Relaxed point defects in Ba2NaSm3Ag2O10 (Amm2)

Each is one defect in a periodic cell, named by the atoms that it adds and removes. Nearby atoms may have rearranged, and its site needn't be the most stable one. Unless it was free, the lattice is the bulk crystal's, which may come from another functional.

Sm in place of one O atom (Ag8Ba8Na4O39Sm13, charge +1), loosely relaxed in r2SCAN:
72
Lattice="-5.9143 0 9.3751 -5.9143 0 -9.3751 -5.9143 -9.4659 0" pbc="T T T"
Ba -6.211 -2.589 -7.073
O -9.176 -7.48 -6.961
O -8.896 -2.528 -6.942
O -6.334 0 -6.843
Sm -8.941 -4.763 -6.171
Ag -5.693 0 -4.889
O -10.461 -6.101 -4.767
O -7.356 -6.143 -4.844
Ag -5.967 -4.749 -4.687
O -10.453 -3.376 -4.731
O -7.419 -3.41 -4.735
Sm -8.855 -7.757 -4.484
Sm -8.941 -1.706 -4.501
O -7.582 0 -3.614
O -4.305 0 -3.387
Na -8.936 -4.696 -2.962
Ba -11.868 -7.027 -2.394
Ba -5.954 -2.439 -2.396
O -14.818 -7.164 -2.315
O -8.92 -7.104 -2.322
Ba -5.962 -6.973 -2.264
Ba -11.876 -2.494 -2.261
O -3.003 -2.361 -2.322
O -8.905 -2.302 -2.314
Sm -8.863 0 -1.526
Sm -3.005 0 -1.439
O -13.341 -4.793 -1.235
O -4.531 -4.8 -1.237
O -10.449 -4.667 -1.235
O -7.431 -4.673 -1.237
Ag -6.1 -9.465 -0.254
Ag -5.867 -0.001 -0.199
O -16.309 -8.116 -0.103
O -13.295 -8.077 -0.112
O -10.409 -7.993 -0.103
O -7.458 -7.934 -0.094
Sm -8.947 -6.342 -0.064
Sm -3.031 -3.124 -0.063
O -4.495 -1.476 -0.102
O -1.545 -1.529 -0.094
O -7.382 -1.39 -0.111
O -10.395 -1.348 -0.102
Sm -14.829 -6.42 -0.014
Sm -8.916 -3.046 -0.014
Ag -11.894 -4.815 0.088
Ag -5.98 -4.651 0.087
O -13.37 -4.984 1.428
O -4.496 -4.753 1.417
O -10.413 -4.714 1.416
O -7.458 -4.479 1.429
Na -7.6 0 1.642
Sm -10.11 0 1.847
Na -2.731 0 1.754
Ba -6.21 -6.877 2.304
Ba -11.604 -7.179 2.366
O -8.895 -6.937 2.432
Ba -5.69 -2.287 2.368
O -9.178 -1.985 2.415
Sm -8.941 -4.702 3.204
O -4.442 0 3.529
O -7.502 -0.001 3.713
O -7.355 -3.324 4.532
O -10.452 -6.09 4.643
O -7.419 -6.055 4.64
O -10.46 -3.364 4.607
Ag -5.967 -4.717 4.689
Sm -8.94 -7.76 4.874
Sm -8.856 -1.709 4.892
Ag -5.934 0 4.881
O -4.464 0.001 6.147
O -7.332 -0.001 6.265
Na -8.934 -4.771 6.412

Sm in place of one O atom (Ag8Ba8Na4O39Sm13, charge +3), loosely relaxed in r2SCAN:
72
Lattice="-5.9143 0 9.3751 -5.9143 0 -9.3751 -5.9143 -9.4659 0" pbc="T T T"
Ba -6.201 -2.594 -7.052
O -9.137 -7.45 -7.021
O -8.886 -2.525 -6.973
O -6.303 0 -6.863
Sm -8.935 -4.767 -6.179
Ag -5.708 0 -4.895
O -10.47 -6.109 -4.783
O -7.345 -6.132 -4.824
Ag -5.964 -4.742 -4.693
O -10.45 -3.391 -4.73
O -7.418 -3.415 -4.727
Sm -8.853 -7.745 -4.467
Sm -8.947 -1.708 -4.517
O -7.594 0 -3.622
O -4.31 0 -3.407
Na -8.927 -4.684 -2.955
Ba -11.87 -7.014 -2.419
Ba -5.956 -2.452 -2.419
O -14.838 -7.192 -2.285
O -8.921 -7.113 -2.292
Ba -5.967 -6.958 -2.295
Ba -11.881 -2.508 -2.295
O -3.007 -2.353 -2.292
O -8.924 -2.274 -2.285
Sm -8.865 0 -1.582
Sm -3.007 0 -1.481
O -13.365 -4.776 -1.205
O -4.513 -4.786 -1.213
O -10.427 -4.68 -1.214
O -7.451 -4.69 -1.205
Ag -5.88 0 -0.177
Ag -0.157 0 -0.176
O -16.415 -8.143 -0.073
O -13.231 -8.108 -0.127
O -10.437 -8.066 -0.115
O -7.432 -8.053 -0.119
Sm -8.941 -6.346 -0.062
Sm -3.026 -3.121 -0.062
O -7.316 -1.36 -0.129
O -4.522 -1.4 -0.114
O -1.518 -1.413 -0.119
O -10.501 -1.323 -0.074
Sm -14.833 -6.443 0.002
Sm -8.919 -3.024 0.001
Ag -11.892 -4.816 0.089
Ag -5.978 -4.651 0.089
O -13.374 -4.988 1.413
O -10.395 -4.726 1.395
O -4.481 -4.74 1.395
O -7.46 -4.478 1.413
Na -7.562 -0.002 1.669
Na -2.753 0 1.766
Sm -10.057 0 1.927
Ba -6.201 -6.873 2.323
Ba -11.608 -7.161 2.388
O -8.886 -6.941 2.402
Ba -5.693 -2.305 2.388
O -9.138 -2.015 2.353
Sm -8.935 -4.699 3.196
O -4.46 0 3.523
O -7.557 0 3.731
O -10.451 -6.075 4.645
O -7.418 -6.051 4.648
O -10.47 -3.357 4.592
O -7.345 -3.334 4.551
Ag -5.964 -4.724 4.682
Sm -8.947 -7.758 4.858
Sm -8.852 -1.721 4.908
Ag -5.955 0 4.871
O -4.481 0 6.133
O -7.331 0 6.264
Na -8.927 -4.782 6.42

Sm in place of one O atom (Ag8Ba8Na4O39Sm13, charge +5), loosely relaxed in r2SCAN:
72
Lattice="-5.9143 0 9.3751 -5.9143 0 -9.3751 -5.9143 -9.4659 0" pbc="T T T"
O -10.2 -5.599 -7.962
Sm -8.844 -4.531 -6.258
O -10.402 -9.298 -6.173
O -7.498 -0.044 -5.873
O -10.352 -6.276 -5.183
O -7.383 -6.048 -4.967
O -7.313 -3.272 -4.881
O -10.358 -3.421 -4.792
Ag -11.823 -9.432 -4.704
Sm -8.869 -1.63 -4.592
Sm -8.782 -7.706 -4.291
O -10.281 -9.388 -3.443
O -7.297 -0.018 -3.305
Na -8.798 -4.547 -2.959
Ba -11.761 -6.968 -2.495
O -14.667 -7.296 -2.373
Ba -11.764 -2.458 -2.392
O -8.862 -7.075 -2.251
Ba -5.906 -6.949 -2.312
Ba -5.899 -2.428 -2.329
O -8.854 -2.239 -2.327
O -2.971 -2.178 -2.343
Sm -8.9 -9.434 -1.477
Sm -8.869 -0.069 -1.493
O -13.205 -4.609 -1.396
O -10.302 -4.687 -1.226
O -7.271 -4.637 -1.152
O -4.377 -4.625 -1.182
Sm -14.628 -6.173 -0.53
O -10.613 -7.934 -0.174
O -7.362 -8.101 -0.13
Sm -2.903 -2.963 -0.109
O -7.303 -1.415 -0.078
O -1.372 -1.348 -0.092
O -4.529 -1.212 -0.125
Ag -11.941 -9.385 0.032
O -16.306 -8.043 0.014
Sm -8.943 -6.369 0.001
Ag -11.82 -4.736 0.027
Sm -8.843 -3.137 -0.004
O -10.352 -1.33 -0.021
Ag -5.815 -4.887 0.171
O -13.587 -8.182 0.446
O -13.391 -4.932 1.254
O -7.373 -4.886 1.397
O -10.38 -4.722 1.37
Na -8.498 -0.69 1.641
Na -3.054 -0.17 1.728
Sm -15.335 -7.724 1.997
O -3.174 -2.544 2.163
Ba -6.542 -7.278 2.318
Ba -11.718 -2.259 2.303
Ba -11.621 -7.148 2.358
O -9.01 -7.023 2.362
O -8.841 -2.585 2.414
Ba -5.854 -2.248 2.366
Sm -8.891 -4.707 3.205
O -13.469 -9.219 3.5
O -4.506 -0.021 3.461
Ag -5.858 -4.808 4.509
O -7.343 -6.12 4.581
Ag -11.849 -4.687 4.605
O -7.25 -3.386 4.646
O -10.408 -3.332 4.649
Sm -8.941 -7.811 4.748
O -10.449 -6.077 4.707
Ag -11.884 -9.39 4.762
Sm -8.839 -1.641 4.766
O -10.367 -9.446 6.049
O -13.293 -9.393 6.141
Na -8.866 -4.476 6.257
Ag -11.81 -9.444 9.33

Sm in place of one O atom (Ag8Ba8Na4O39Sm13, charge -1, atomic moments summing to 3.9 μB), loosely relaxed in r2SCAN:
72
Lattice="-5.9143 0 9.3751 -5.9143 0 -9.3751 -5.9143 -9.4659 0" pbc="T T T"
O -10.092 -5.524 -7.976
Sm -9.65 -7.772 -7.446
Sm -8.863 -4.603 -6.226
O -4.392 -0.054 -6.243
O -13.526 -9.433 -5.909
O -10.138 -6.558 -5.487
O -7.346 -6.06 -4.985
O -7.26 -3.27 -4.884
Ag -11.743 -4.843 -4.831
Ag -11.808 -9.464 -4.717
O -10.212 -3.443 -4.713
Sm -8.817 -1.631 -4.594
Sm -8.716 -7.779 -4.313
O -10.196 -9.323 -3.365
O -7.363 -0.136 -3.244
Na -8.849 -4.508 -2.966
Ba -11.752 -7.002 -2.572
Ba -11.8 -2.476 -2.423
O -2.937 -2.164 -2.369
O -14.512 -7.333 -2.34
O -8.848 -6.964 -2.33
Ba -5.902 -2.428 -2.274
O -8.885 -2.25 -2.327
Ba -5.986 -6.87 -2.241
O -13.158 -4.661 -1.456
Sm -8.854 -0.096 -1.454
Sm -2.99 -0.015 -1.444
O -7.374 -4.665 -1.252
O -10.332 -4.628 -1.262
O -4.313 -4.605 -1.301
Sm -14.636 -6.173 -0.502
O -10.676 -7.73 -0.251
O -16.396 -7.831 -0.177
Ag -11.94 -9.33 -0.074
O -7.561 -8.078 -0.056
Sm -8.97 -6.31 -0.063
Sm -2.927 -3.012 -0.063
O -7.306 -1.473 -0.078
O -1.345 -1.511 -0.097
O -4.372 -1.294 -0.057
Ag -11.822 -4.716 0.007
Sm -8.817 -3.134 0.006
O -10.242 -1.322 0.028
Ag -5.806 -4.807 0.165
O -13.748 -8.025 0.733
O -13.36 -4.85 1.252
O -7.461 -4.825 1.433
O -10.433 -4.682 1.404
Na -8.398 -0.662 1.678
Na -3.078 -0.222 1.711
O -3.166 -2.567 2.23
Ba -11.702 -2.228 2.24
Ba -11.659 -7.178 2.324
Ba -6.665 -7.24 2.307
O -9.101 -6.984 2.382
O -8.9 -2.579 2.393
Ba -5.843 -2.297 2.397
Sm -8.874 -4.693 3.226
O -4.549 -0.088 3.452
O -13.397 -9.349 3.602
O -7.433 -6.177 4.58
Ag -11.828 -4.704 4.615
O -7.345 -3.186 4.618
O -10.403 -3.35 4.681
Sm -8.908 -1.631 4.717
Ag -11.838 -9.42 4.839
Sm -8.937 -7.832 4.786
O -10.474 -6.131 4.776
O -10.302 -9.462 6.073
O -13.146 -9.293 6.306
Na -8.804 -4.425 6.252
Ag -11.837 -9.423 9.278

Sm in place of one O atom (Ag8Ba8Na4O39Sm13, charge +2, atomic moments summing to 1 μB), loosely relaxed in r2SCAN:
72
Lattice="-5.9143 0 9.3751 -5.9143 0 -9.3751 -5.9143 -9.4659 0" pbc="T T T"
Ba -6.209 -2.586 -7.068
O -9.16 -7.468 -6.974
O -8.896 -2.528 -6.95
O -6.322 0 -6.842
Sm -8.941 -4.766 -6.179
Ag -5.695 0 -4.886
O -10.468 -6.098 -4.767
O -7.348 -6.137 -4.837
Ag -5.966 -4.748 -4.69
O -10.455 -3.384 -4.728
O -7.416 -3.42 -4.732
Sm -8.854 -7.752 -4.478
Sm -8.942 -1.707 -4.511
O -7.588 0 -3.623
O -4.302 0 -3.393
Na -8.937 -4.69 -2.96
Ba -11.869 -7.015 -2.411
Ba -5.955 -2.451 -2.411
O -14.819 -7.176 -2.304
O -8.924 -7.104 -2.31
Ba -5.966 -6.973 -2.27
Ba -11.88 -2.493 -2.27
O -3.009 -2.362 -2.31
O -8.904 -2.29 -2.303
Sm -8.873 0 -1.551
Sm -2.994 0 -1.458
O -13.352 -4.788 -1.224
O -4.524 -4.797 -1.224
O -10.439 -4.669 -1.224
O -7.438 -4.678 -1.224
Ag -5.876 0 -0.184
Ag -0.169 0 -0.217
O -16.343 -8.123 -0.092
O -13.255 -8.094 -0.121
O -10.429 -8.035 -0.11
O -7.455 -7.98 -0.101
Sm -8.943 -6.349 -0.067
Sm -3.028 -3.117 -0.067
O -1.541 -1.484 -0.1
O -7.341 -1.372 -0.121
O -4.515 -1.432 -0.11
O -10.429 -1.343 -0.092
Sm -14.831 -6.432 -0.013
Sm -8.918 -3.034 -0.013
Ag -11.894 -4.814 0.087
Ag -5.98 -4.653 0.087
O -13.374 -4.986 1.418
O -4.493 -4.751 1.406
O -10.407 -4.716 1.406
O -7.46 -4.48 1.418
Na -7.591 0.001 1.654
Na -2.735 0 1.76
Sm -10.092 0 1.881
Ba -6.209 -6.88 2.307
Ba -11.602 -7.169 2.38
O -8.895 -6.937 2.425
Ba -5.689 -2.297 2.38
O -9.161 -1.999 2.402
Sm -8.941 -4.7 3.196
O -4.45 0 3.523
O -7.524 -0.001 3.721
O -7.348 -3.329 4.538
O -10.455 -6.082 4.647
O -7.416 -6.047 4.643
O -10.469 -3.368 4.608
Ag -5.966 -4.718 4.685
Sm -8.942 -7.759 4.864
Sm -8.854 -1.714 4.897
Ag -5.941 0 4.874
O -4.468 0 6.136
O -7.327 0 6.263
Na -8.937 -4.776 6.415

Sm in place of one O atom (Ag8Ba8Na4O39Sm13, charge +4, atomic moments summing to 1 μB), loosely relaxed in r2SCAN:
72
Lattice="-5.9143 0 9.3751 -5.9143 0 -9.3751 -5.9143 -9.4659 0" pbc="T T T"
O -10.223 -5.547 -7.959
Sm -9.514 -7.705 -7.408
Sm -8.835 -4.537 -6.256
O -10.41 -9.319 -6.158
O -7.497 -0.018 -5.867
O -10.361 -6.279 -5.179
O -7.375 -6.072 -5.015
O -7.309 -3.294 -4.86
O -10.355 -3.43 -4.798
Ag -11.822 -9.439 -4.697
Sm -8.861 -1.636 -4.594
Sm -8.775 -7.728 -4.319
O -10.272 -9.4 -3.438
O -7.293 -0.104 -3.303
Na -8.807 -4.541 -2.955
Ba -11.732 -6.959 -2.505
O -14.57 -7.318 -2.366
Ba -11.767 -2.46 -2.397
O -2.923 -2.192 -2.36
O -8.811 -7.043 -2.297
Ba -5.945 -6.952 -2.304
Ba -5.893 -2.423 -2.291
O -8.907 -2.244 -2.34
Sm -8.929 -9.453 -1.463
Sm -8.85 -0.08 -1.468
O -13.176 -4.64 -1.43
O -10.305 -4.681 -1.236
O -7.275 -4.633 -1.165
O -4.384 -4.633 -1.194
Sm -14.621 -6.174 -0.536
O -10.566 -7.872 -0.242
O -7.41 -8.124 -0.111
Sm -2.889 -2.97 -0.093
O -7.353 -1.447 -0.1
O -1.34 -1.382 -0.087
O -4.431 -1.303 -0.085
Ag -11.939 -9.362 -0.022
O -16.393 -7.978 -0.046
Sm -8.953 -6.357 -0.03
Ag -11.821 -4.735 0.016
Sm -8.842 -3.124 0.006
O -10.349 -1.289 -0.001
Ag -5.822 -4.871 0.163
O -13.731 -8.093 0.587
O -13.397 -4.893 1.234
O -7.372 -4.844 1.404
O -10.403 -4.73 1.381
Na -8.437 -0.672 1.664
Na -3.048 -0.176 1.721
O -3.119 -2.532 2.216
Ba -6.584 -7.263 2.316
Ba -11.632 -7.186 2.323
Ba -11.714 -2.257 2.306
Ba -5.81 -2.224 2.318
O -9.021 -7.016 2.367
O -8.892 -2.573 2.42
Sm -8.903 -4.706 3.197
O -13.446 -9.284 3.545
O -4.499 -0.041 3.473
Ag -5.862 -4.805 4.496
O -7.356 -6.107 4.57
Ag -11.846 -4.708 4.608
O -7.246 -3.379 4.621
O -10.452 -6.099 4.72
O -10.405 -3.355 4.674
Ag -11.867 -9.401 4.79
Sm -8.945 -7.812 4.764
Sm -8.831 -1.652 4.764
O -10.342 -9.417 6.065
O -13.269 -9.361 6.177
Na -8.858 -4.476 6.253
Ag -11.831 -9.435 9.32

Sm in place of one O atom (Ag8Ba8Na4O39Sm13, charge -2, atomic moments summing to 1 μB), loosely relaxed in r2SCAN:
72
Lattice="-5.9143 0 9.3751 -5.9143 0 -9.3751 -5.9143 -9.4659 0" pbc="T T T"
O -10.112 -5.513 -7.983
Sm -9.76 -7.838 -7.457
Sm -8.865 -4.644 -6.22
O -4.408 -0.144 -6.229
O -13.53 -9.418 -5.919
O -10.077 -6.637 -5.545
O -7.337 -6.061 -4.974
O -7.252 -3.278 -4.873
Ag -11.749 -4.833 -4.802
O -10.173 -3.479 -4.7
Ag -5.897 -0.002 -4.717
Sm -8.816 -1.643 -4.611
Sm -8.689 -7.786 -4.299
O -10.202 -9.294 -3.348
O -7.376 -0.161 -3.269
Na -8.844 -4.496 -2.965
Ba -11.744 -6.98 -2.59
Ba -11.806 -2.484 -2.443
O -2.953 -2.17 -2.369
O -14.481 -7.341 -2.329
O -8.825 -6.932 -2.326
Ba -5.99 -6.854 -2.252
Ba -5.893 -2.426 -2.259
O -8.901 -2.247 -2.33
O -13.154 -4.682 -1.459
Sm -8.838 -0.098 -1.459
Sm -3.013 -0.053 -1.427
O -10.33 -4.599 -1.265
O -7.363 -4.636 -1.26
O -4.307 -4.616 -1.307
Sm -14.628 -6.193 -0.471
O -10.734 -7.628 -0.265
Ag -11.94 -9.295 -0.22
O -16.431 -7.808 -0.24
Sm -8.985 -6.302 -0.072
O -1.296 -1.565 -0.118
O -7.305 -1.465 -0.105
O -7.615 -8.116 -0.016
Ag -11.818 -4.715 0.005
Sm -8.814 -3.117 0.004
Sm -2.911 -3.038 -0.044
O -4.291 -1.334 -0.003
O -10.22 -1.271 0.053
Ag -5.806 -4.804 0.157
O -13.829 -7.946 0.869
O -13.344 -4.847 1.265
O -7.469 -4.819 1.423
O -10.433 -4.671 1.405
Na -8.331 -0.644 1.679
Na -3.076 -0.229 1.71
Ba -11.708 -2.246 2.232
Ba -11.689 -7.205 2.303
Ba -6.709 -7.207 2.317
O -3.13 -2.577 2.266
O -9.127 -6.965 2.388
O -8.9 -2.572 2.361
Ba -5.814 -2.292 2.372
Sm -8.873 -4.672 3.222
O -4.555 -0.101 3.454
O -13.391 -9.346 3.621
O -7.456 -6.164 4.576
Ag -11.818 -4.709 4.621
O -7.339 -3.099 4.594
O -10.386 -3.358 4.679
Sm -8.92 -1.622 4.709
Sm -8.942 -7.83 4.794
O -10.476 -6.149 4.809
Ag -11.835 -9.43 4.852
O -4.379 -0.002 6.073
O -13.133 -9.303 6.336
Na -8.799 -4.423 6.259
Ag -11.852 -9.419 9.261

Sm in place of one Na atom (Ag8Ba8Na3O40Sm13, charge +2), relaxed in r2SCAN:
72
Lattice="-5.9143 0 9.3751 -5.9143 0 -9.3751 -5.9143 -9.4659 0" pbc="T T T"
O -8.873 -2.493 -7.041
Ba -5.994 -2.306 -7.047
Sm -8.873 -4.758 -6.24
O -10.381 -9.462 -5.992
O -13.323 -9.465 -5.93
O -10.433 -6.122 -4.8
O -7.313 -6.122 -4.8
O -10.407 -3.372 -4.787
O -7.339 -3.373 -4.787
Ag -11.83 -9.464 -4.656
Sm -8.872 -1.681 -4.702
Sm -8.874 -7.772 -4.606
O -4.414 0 -3.368
O -13.272 -9.465 -3.332
Na -8.872 -4.712 -3.007
Ba -11.824 -6.985 -2.375
Ba -5.924 -6.985 -2.376
Ba -11.839 -2.478 -2.376
Ba -5.906 -2.479 -2.376
O -14.791 -7.219 -2.324
O -8.873 -7.199 -2.34
O -2.959 -2.265 -2.339
O -8.87 -2.246 -2.321
Sm -8.872 0 -1.626
Sm -8.875 -9.464 -1.531
O -13.301 -4.74 -1.258
O -10.36 -4.725 -1.26
O -7.386 -4.726 -1.259
O -4.445 -4.74 -1.258
O -10.439 -8.086 -0.13
O -7.307 -8.085 -0.129
Sm -14.786 -6.352 -0.051
Sm -8.873 -3.111 -0.056
O -4.527 -1.379 -0.129
O -1.393 -1.378 -0.129
O -16.263 -8.148 0.034
O -13.31 -8.148 0.03
Sm -8.874 -6.401 -0.013
Ag -11.83 -4.732 0.046
Ag -5.916 -4.732 0.047
Sm -2.959 -3.062 -0.013
O -10.35 -1.314 0.035
O -7.398 -1.314 0.04
Ag -5.929 0.001 -0.05
O -13.315 -4.769 1.348
O -4.43 -4.769 1.348
O -10.344 -4.692 1.347
O -7.402 -4.692 1.347
Na -8.876 -9.463 1.691
Sm -8.871 0 1.673
Ba -11.758 -7.158 2.327
Ba -5.994 -7.157 2.329
O -14.786 -7.128 2.317
O -8.873 -6.969 2.332
O -8.875 -2.334 2.324
Ba -5.842 -2.304 2.328
Sm -8.873 -4.705 3.135
O -13.278 -9.461 3.384
O -10.338 -9.463 3.448
O -10.408 -6.092 4.586
O -7.338 -6.091 4.587
Ag -11.83 -4.732 4.625
Ag -5.916 -4.732 4.625
O -10.434 -3.342 4.577
O -7.313 -3.342 4.577
Ag -11.831 -9.464 4.722
Sm -8.872 -7.783 4.673
Sm -8.873 -1.691 4.768
O -7.419 -0.001 6.009
O -4.475 -0.003 6.045
Na -8.873 -4.755 6.37
Ag -11.818 -9.464 9.325

Sm in place of one Ba atom (Ag8Ba7Na4O40Sm13, charge +1), relaxed in r2SCAN:
72
Lattice="-5.9143 0 9.3751 -5.9143 0 -9.3751 -5.9143 -9.4659 0" pbc="T T T"
Ba -5.965 -2.241 -7.06
O -8.831 -2.441 -6.997
Sm -8.85 -4.742 -6.23
O -13.204 -9.225 -6.065
O -4.376 -0.016 -5.921
O -10.441 -6.172 -4.927
O -10.438 -3.384 -4.787
O -7.324 -3.347 -4.756
Ag -11.808 -9.419 -4.679
Sm -8.871 -7.801 -4.746
O -7.317 -6.095 -4.703
Sm -8.902 -1.692 -4.659
O -7.446 -0.029 -3.438
O -4.48 -0.03 -3.307
Na -8.825 -4.71 -2.995
O -14.754 -7.181 -2.377
Ba -11.864 -6.991 -2.388
Ba -5.923 -6.973 -2.352
Ba -11.863 -2.48 -2.371
Ba -5.909 -2.467 -2.36
O -8.901 -2.256 -2.356
O -8.806 -7.228 -2.314
O -2.968 -2.256 -2.349
Sm -14.782 -9.451 -1.551
Sm -2.973 -0.018 -1.551
O -10.39 -4.771 -1.326
O -4.488 -4.681 -1.284
O -13.325 -4.734 -1.203
O -7.424 -4.697 -1.123
O -13.212 -8.072 -0.165
Ag -11.826 -9.464 -0.078
O -16.292 -8.084 -0.108
O -10.41 -8.099 -0.092
Sm -8.904 -6.386 -0.092
Sm -8.903 -3.032 -0.051
O -10.451 -1.374 -0.124
O -7.33 -1.361 -0.141
O -4.511 -1.382 -0.064
O -1.431 -1.301 -0.102
Sm -14.782 -6.399 0.046
Ag -11.804 -4.732 0.043
Sm -2.948 -3.055 0.018
Ag -5.871 -4.779 0.106
O -7.24 -7.986 0.158
O -10.258 -4.775 1.28
O -4.315 -4.709 1.305
O -13.216 -4.607 1.407
O -7.209 -5.091 1.527
Na -14.792 -9.433 1.687
Na -3.025 -0.076 1.689
Ba -11.844 -7.213 2.315
Sm -6.529 -7.221 2.334
O -8.774 -7.06 2.345
O -14.573 -6.972 2.326
O -8.741 -2.544 2.27
Ba -5.925 -2.253 2.319
Sm -8.884 -4.702 3.132
O -7.375 -0.027 3.428
O -4.43 -0.01 3.473
O -7.272 -6.21 4.409
O -10.414 -6.092 4.548
O -10.43 -3.327 4.514
Ag -5.91 -4.784 4.562
Ag -11.826 -4.717 4.617
O -7.35 -3.426 4.642
Sm -8.864 -1.671 4.708
Sm -8.931 -7.817 4.756
Ag -5.925 -0.002 4.752
O -7.418 -0.034 6.032
O -10.384 -9.424 6.079
Na -8.879 -4.687 6.41
Ag -11.811 -9.423 9.358

One O vacancy (Ag22Ba22Na11O109Sm33, charge +2), relaxed in r2SCAN:
197
Lattice="5.9143 9.4659 -9.3751 0 4.733 14.0626 11.8285 -9.4659 0" pbc="T T T"
Ag 11.828 4.724 -9.335
O 10.34 4.716 -8.044
Na 14.786 -0.011 -7.686
Ba 11.821 2.251 -7.071
O 8.871 6.975 -7.051
Ba 5.883 7.2 -7.062
O 14.807 2.46 -7.043
Sm 8.872 4.71 -6.252
O 7.385 9.422 -5.99
O 16.287 -0.052 -5.923
O 13.305 0 -5.948
O 13.231 3.347 -4.805
O 7.327 3.354 -4.806
O 10.417 3.354 -4.808
Ag 5.912 4.722 -4.772
Ag 11.828 4.726 -4.777
O 4.495 6.09 -4.787
O 7.309 6.113 -4.814
O 10.431 6.116 -4.807
Sm 8.87 7.772 -4.782
Sm 14.785 -1.67 -4.696
Sm 8.871 1.66 -4.689
Sm 14.771 1.66 -4.708
Ag 11.833 0 -4.642
Ag 5.948 9.523 -4.635
O 7.382 0.018 -3.354
O 7.456 9.808 -3.36
O 10.352 -0.006 -3.341
O 13.321 0.005 -3.346
O 16.304 0.05 -3.326
Na 2.948 4.741 -3.006
Na 8.873 4.735 -3.014
Ba 11.833 -2.472 -2.376
O 8.854 -2.252 -2.361
O 14.828 -2.233 -2.351
O 2.953 2.258 -2.352
O 8.871 2.254 -2.354
O 14.793 2.275 -2.36
Ba 5.931 2.465 -2.388
Ba 11.824 2.475 -2.383
Ba 5.85 6.96 -2.39
Ba 11.897 6.96 -2.385
O 8.852 7.244 -2.443
Sm 8.874 0.001 -1.555
Sm 14.79 0.011 -1.552
Sm 8.864 9.314 -1.599
Sm 2.955 0.03 -1.519
O 10.362 -4.725 -1.26
O 13.314 -4.708 -1.253
O 7.39 4.747 -1.263
O 10.348 4.75 -1.261
O 4.443 4.756 -1.264
O 13.295 4.752 -1.259
O 7.389 10.876 -0.329
O 10.404 8.079 -0.155
O 10.421 -8.089 -0.103
O 4.5 -1.381 -0.114
O 7.32 -1.385 -0.114
O 10.427 -1.377 -0.113
O 13.246 -1.372 -0.112
Ag 5.91 -0.006 -0.081
Ag 11.835 0.002 -0.079
O 1.408 1.382 -0.108
O 4.507 1.378 -0.113
O 7.32 1.371 -0.103
O 10.427 1.376 -0.114
O 13.242 1.381 -0.113
O 16.363 1.407 -0.108
O 4.531 8.129 -0.086
O 7.333 8.085 -0.142
Ag 5.952 9.5 -0.137
Sm 8.863 -6.396 -0.015
Ag 11.835 -4.723 0.044
Sm 8.886 -3.071 0.005
Sm 14.793 -3.048 0.002
Sm 2.959 3.086 -0.029
Sm 8.878 3.056 -0.021
Sm 14.771 3.081 0.005
Ag 5.915 4.737 0.041
Ag 11.821 4.737 0.044
Sm 8.867 6.363 0.029
O 7.393 -4.747 1.345
O 10.354 -4.747 1.343
O 4.439 4.725 1.35
O 7.396 4.711 1.339
O 10.339 4.712 1.342
O 13.305 4.731 1.342
O 16.27 4.76 1.335
O 13.311 -4.729 1.353
Na 2.956 -0.065 1.615
Na 8.872 -0.015 1.684
Na 14.788 0.011 1.682
Na 8.862 9.408 1.684
Ba 11.747 -7.193 2.275
O 8.877 -2.484 2.333
Ba 5.941 -2.269 2.307
Ba 11.822 -2.255 2.313
Ba 5.995 2.266 2.274
Ba 11.828 2.256 2.308
O 2.956 2.463 2.291
O 8.851 2.456 2.334
O 14.801 2.489 2.324
O 2.967 6.997 2.336
O 8.864 6.974 2.307
Ba 5.909 7.221 2.305
Ba 11.836 7.22 2.298
Ba 5.831 11.722 2.33
Sm 8.875 -4.738 3.135
Sm 8.866 4.72 3.137
Sm 14.782 4.741 3.135
Sm 2.958 4.773 3.138
O 4.45 -0.038 3.372
O 10.35 -0.001 3.425
O 13.3 0.01 3.43
O 4.432 9.483 3.429
O 7.38 9.462 3.418
O 10.358 9.458 3.414
O 7.376 -0.05 3.456
Sm 2.955 1.637 4.373
O 10.439 -6.119 4.555
Ag 11.852 -4.739 4.619
O 7.33 -3.37 4.586
O 10.431 -3.369 4.579
O 13.248 -3.347 4.586
O 7.301 3.341 4.554
O 10.417 3.35 4.575
O 13.233 3.36 4.574
O 16.337 3.355 4.572
Ag 5.887 4.722 4.616
Ag 11.822 4.732 4.602
O 4.494 6.116 4.59
O 7.307 6.092 4.558
O 10.413 6.106 4.566
O 13.226 6.115 4.568
O 7.327 12.821 4.574
Sm 8.873 -1.674 4.676
Ag 5.879 0.047 4.736
Ag 11.822 0.001 4.731
Sm 8.883 1.654 4.668
Sm 14.771 1.678 4.698
O 1.462 3.364 4.669
O 4.449 3.359 4.677
Sm 2.955 7.833 4.672
Sm 8.866 7.786 4.673
Ag 5.91 9.462 4.728
Sm 8.87 11.116 4.684
O 10.334 -0.012 6.028
O 13.3 0.002 6.034
O 4.356 0.303 6
O 7.392 9.443 6.025
O 4.43 9.466 6.03
O 7.342 0.026 6.056
Na 2.962 4.989 6.348
Na 8.854 -4.722 6.373
Na 8.884 4.743 6.369
Ba 11.647 -6.963 6.977
Ba 11.808 -2.465 7.001
O 8.836 -2.244 7.021
O 8.855 2.26 7.012
O 14.783 2.254 7.022
Ba 6.091 2.494 6.975
Ba 11.832 2.479 7
Ba 5.941 6.994 6.997
O 2.951 7.213 7.03
O 8.86 7.196 7.009
Sm 8.863 0.005 7.824
Sm 14.78 -0.01 7.825
O 10.359 -4.71 8.114
O 1.517 4.629 8.122
O 4.389 4.612 8.122
O 7.375 4.731 8.109
O 10.355 4.728 8.121
O 4.433 1.403 9.04
Ag 5.872 0.027 9.235
O 10.41 -1.372 9.256
O 13.224 -1.391 9.27
O 7.295 -1.341 9.285
Ag 11.824 -0.001 9.301
O 7.289 1.4 9.27
O 10.416 1.377 9.262
O 13.236 1.372 9.278
O 4.516 8.066 9.265
Ag 11.842 -4.756 9.412
Sm 8.865 -3.054 9.384
Sm 8.884 3.073 9.381
Ag 5.895 4.701 9.41
Sm 2.954 6.396 9.379
Sm 2.956 3.073 9.586
O 1.475 4.727 10.745
O 4.434 4.736 10.744
Na 8.872 0.011 11.062
O 8.867 -2.473 11.705
Ba 11.814 -2.258 11.685
Ba 5.993 2.247 11.706
O 2.96 2.452 11.713
O 7.393 0.009 12.805
Ag 11.832 -4.734 13.984
